Relaxed crystal structures

TlNdSe2 (R-3m), relaxed in r2SCAN+rVV10:
{"group": "R-3m", "cell": {"a": 4.285, "c": 23.01}, "sites": [["Tl", "3a", 0, 0, 0], ["Nd", "3b", 0, 0, 0.5], ["Se", "6c", 0, 0, 0.2378]]}

PbHfN2 (R-3m), relaxed in r2SCAN+rVV10:
{"group": "R-3m", "cell": {"a": 3.32, "c": 18.158}, "sites": [["Pb", "3a", 0, 0, 0], ["Hf", "3b", 0, 0, 0.5], ["N", "6c", 0, 0, 0.2289]]}

PbThN2 (R-3m), relaxed in r2SCAN+rVV10:
{"group": "R-3m", "cell": {"a": 3.717, "c": 18.24}, "sites": [["Pb", "3a", 0, 0, 0], ["Th", "3b", 0, 0, 0.5], ["N", "6c", 0, 0, 0.2325]]}

MgHfN2 (R-3m), relaxed in r2SCAN+rVV10:
{"group": "R-3m", "cell": {"a": 3.174, "c": 15.295}, "sites": [["Mg", "3a", 0, 0, 0], ["Hf", "3b", 0, 0, 0.5], ["N", "6c", 0, 0, 0.2459]]}

LiTaN2 (R-3m), relaxed in r2SCAN+rVV10:
{"group": "R-3m", "cell": {"a": 3.078, "c": 15.067}, "sites": [["Li", "3a", 0, 0, 0], ["Ta", "3b", 0, 0, 0.5], ["N", "6c", 0, 0, 0.2398]]}

ScAlN2 (R-3m), relaxed in r2SCAN+rVV10:
{"group": "R-3m", "cell": {"a": 3.031, "c": 14.711}, "sites": [["Sc", "3a", 0, 0, 0], ["Al", "3b", 0, 0, 0.5], ["N", "6c", 0, 0, 0.2433]]}

BeHfN2 (R-3m), relaxed in r2SCAN:
{"group": "R-3m", "cell": {"a": 3.305, "c": 15.61}, "sites": [["Hf", "3a", 0, 0, 0], ["Be", "3b", 0, 0, 0.5], ["N", "6c", 0, 0, 0.4031]]}

BeThN2 (R-3m), relaxed in r2SCAN+rVV10:
{"group": "R-3m", "cell": {"a": 3.808, "c": 15.623}, "sites": [["Th", "3a", 0, 0, 0], ["Be", "3b", 0, 0, 0.5], ["N", "6c", 0, 0, 0.4027]]}

TlLaSe2 (R-3m), relaxed in r2SCAN:
{"group": "R-3m", "cell": {"a": 4.416, "c": 23}, "sites": [["Tl", "3a", 0, 0, 0], ["La", "3b", 0, 0, 0.5], ["Se", "6c", 0, 0, 0.2375]]}
